Relaxed structures: Zr2CoNiSb2

In Zr2CoNiSb2, one Co atom in 4 was replaced by Fe, Rh or Pt. All runs used one cell of 24 atoms, in which the atoms and the lattice relaxed.

Zr2CoNiSb2 (Fdd2), relaxed in r2SCAN:
{"group": "Fdd2", "cell": {"a": 8.613, "b": 8.614, "c": 12.175}, "sites": [["Co", "8a", 0, 0, 0.25], ["Ni", "8a", 0, 0, 0.75], ["Sb", "16b", 0.0002, 0.2502, 0.125], ["Zr", "16b", 0.0025, 0.2475, 0.375]]}

Zr2CoNiSb2 (Fdd2), relaxed in PBEsol:
{"group": "Fdd2", "cell": {"a": 8.548, "b": 8.55, "c": 12.083}, "sites": [["Co", "8a", 0, 0, 0.25], ["Ni", "8a", 0, 0, 0.75], ["Sb", "16b", 0, 0.25, 0.125], ["Zr", "16b", 0.0022, 0.2478, 0.375]]}

Fe substituting for Co in Zr2CoNiSb2 (Fdd2), 1 in 4, relaxed in r2SCAN:
24
Lattice="-3.0454 3.0454 -6.0855 3.0454 -3.0454 -6.0855 -6.0923 -6.0922 0" pbc="T T T"
Sb -4.573 -4.566 -10.652
Sb -1.531 -1.518 -10.646
Co 0 -3.046 -9.126
Ni -3.046 0 -9.119
Sb -4.564 -7.608 -7.602
Sb -7.612 -4.567 -7.612
Sb -1.529 -4.576 -7.602
Zr -4.58 -4.53 -7.617
Zr -1.525 -1.551 -7.605
Sb -4.572 -1.526 -7.612
Co -3.051 -3.038 -6.085
Ni -6.087 -0.004 -6.086
Ni -0.004 0.004 -6.086
Co -3.04 3.038 -6.085
Zr -4.536 -7.608 -4.553
Sb -4.565 -4.572 -4.567
Zr -1.557 -4.576 -4.553
Zr -4.536 -1.52 -4.567
Sb -1.515 -1.528 -4.561
Zr -1.556 1.519 -4.567
Ni -6.092 -3.046 -3.054
Fe -3.047 -6.092 -3.045
Zr -4.559 -4.608 -1.531
Zr -1.521 -1.495 -1.519

Fe substituting for Co in Zr2CoNiSb2 (Fdd2), 1 in 4, relaxed in PBEsol:
24
Lattice="-3.0227 3.0227 -6.0396 3.0227 -3.0227 -6.0396 -6.0467 -6.0466 0" pbc="T T T"
Sb -4.543 -4.531 -10.57
Sb -1.516 -1.507 -10.567
Co 0 -3.023 -9.057
Ni -3.023 0 -9.051
Sb -7.554 -4.529 -7.555
Zr -4.543 -4.502 -7.557
Sb -4.539 -1.518 -7.555
Sb -4.531 -7.555 -7.545
Sb -1.516 -4.537 -7.545
Zr -1.514 -1.536 -7.548
Co -3.027 -3.017 -6.04
Ni -6.043 -0.004 -6.04
Ni -0.003 0.003 -6.04
Co -3.019 3.016 -6.04
Zr -4.507 -7.553 -4.521
Sb -4.527 -4.539 -4.53
Zr -1.54 -4.54 -4.521
Zr -4.506 -1.509 -4.533
Sb -1.508 -1.516 -4.527
Zr -1.54 1.509 -4.533
Fe -3.024 -6.046 -3.022
Ni -6.046 -3.024 -3.029
Zr -4.527 -4.568 -1.517
Zr -1.51 -1.488 -1.508

Rh substituting for Co in Zr2CoNiSb2 (Fdd2), 1 in 4, relaxed in r2SCAN:
24
Lattice="-3.0614 3.0612 -6.1216 3.0614 -3.0612 -6.1216 -6.1215 -6.1211 0" pbc="T T T"
Sb -4.555 -4.625 -10.739
Sb -1.537 -1.534 -10.704
Ni -3.061 0 -9.178
Sb -1.523 -4.594 -7.661
Sb 1.524 -1.527 -7.661
Zr -4.552 -4.591 -7.625
Zr -1.517 -1.574 -7.64
Sb -4.557 -1.493 -7.624
Sb -1.565 1.494 -7.624
Co -3.055 -3.062 -6.122
Co 3.056 -3.06 -6.122
Ni -6.122 -0.001 -6.122
Ni 0 0.001 -6.122
Sb -4.627 -4.557 -4.617
Zr -1.527 -4.553 -4.634
Zr 1.527 -1.569 -4.634
Zr -4.544 -1.516 -4.587
Sb -1.524 -1.527 -4.582
Zr -1.578 1.516 -4.587
Rh -3.06 -6.121 -3.061
Ni -6.122 -3.06 -3.064
Co -3.061 0 -3.063
Zr -4.63 -4.591 -1.503
Zr -1.544 -1.487 -1.519

Rh substituting for Co in Zr2CoNiSb2 (Fdd2), 1 in 4, relaxed in PBEsol:
24
Lattice="-3.0384 3.0382 -6.0749 3.0384 -3.0382 -6.0749 -6.0754 -6.075 0" pbc="T T T"
Sb -4.524 -4.59 -10.656
Sb -1.52 -1.523 -10.622
Ni -3.038 0 -9.108
Zr -4.517 -4.561 -7.566
Sb -1.511 -4.555 -7.603
Zr -1.505 -1.558 -7.582
Sb -4.523 -1.485 -7.566
Sb 1.512 -1.521 -7.603
Sb -1.553 1.486 -7.566
Co -3.032 -3.038 -6.075
Co 3.033 -3.038 -6.075
Ni -6.076 0 -6.075
Ni -0.001 0.001 -6.075
Sb -4.589 -4.523 -4.581
Zr -1.511 -4.518 -4.6
Zr 1.511 -1.558 -4.6
Zr -4.514 -1.504 -4.552
Zr -1.562 1.505 -4.552
Sb -1.517 -1.514 -4.547
Rh -3.037 -6.075 -3.038
Ni -6.076 -3.037 -3.041
Co -3.038 0 -3.04
Zr -4.596 -4.551 -1.491
Zr -1.532 -1.479 -1.507

Pt substituting for Co in Zr2CoNiSb2 (Fdd2), 1 in 4, relaxed in r2SCAN:
24
Lattice="-3.0689 3.0684 -6.137 3.0689 -3.0684 -6.137 -6.1337 -6.1326 0" pbc="T T T"
Sb -4.539 -4.656 -10.788
Sb -1.538 -1.539 -10.728
Pt -6.135 -3.065 -9.203
Ni -3.068 0.001 -9.2
Sb -1.52 -4.601 -7.685
Zr -1.508 -1.588 -7.656
Sb 1.522 -1.534 -7.685
Zr -4.538 -4.62 -7.636
Sb -4.541 -1.471 -7.62
Sb -1.595 1.473 -7.62
Co -3.062 -3.065 -6.135
Co 3.064 -3.07 -6.135
Ni -6.13 -0.002 -6.136
Ni -0.005 0.004 -6.136
Sb -4.661 -4.542 -4.651
Zr -1.515 -4.546 -4.669
Zr 1.517 -1.589 -4.669
Zr -4.549 -1.513 -4.588
Sb -1.529 -1.528 -4.591
Zr -1.587 1.515 -4.588
Ni -6.135 -3.065 -3.075
Co -3.068 0.001 -3.079
Zr -4.662 -4.579 -1.499
Zr -1.559 -1.478 -1.519

Pt substituting for Co in Zr2CoNiSb2 (Fdd2), 1 in 4, relaxed in PBEsol:
24
Lattice="-3.0459 3.0454 -6.0909 3.0459 -3.0454 -6.0909 -6.0878 -6.0869 0" pbc="T T T"
Sb -4.508 -4.622 -10.705
Sb -1.522 -1.528 -10.648
Pt -6.089 -3.042 -9.134
Ni -3.045 0.001 -9.132
Zr -4.504 -4.59 -7.577
Sb -1.509 -4.562 -7.628
Zr -1.497 -1.572 -7.598
Sb -4.507 -1.463 -7.562
Sb 1.51 -1.527 -7.628
Sb -1.582 1.465 -7.562
Co -3.038 -3.043 -6.09
Co 3.04 -3.046 -6.09
Ni -6.086 0.001 -6.09
Ni -0.004 0.001 -6.09
Sb -4.623 -4.509 -4.614
Zr -1.5 -4.511 -4.635
Zr 1.502 -1.578 -4.635
Zr -4.519 -1.502 -4.554
Sb -1.522 -1.515 -4.557
Zr -1.571 1.504 -4.554
Ni -6.089 -3.042 -3.05
Co -3.045 0.001 -3.053
Zr -4.628 -4.541 -1.486
Zr -1.547 -1.471 -1.508
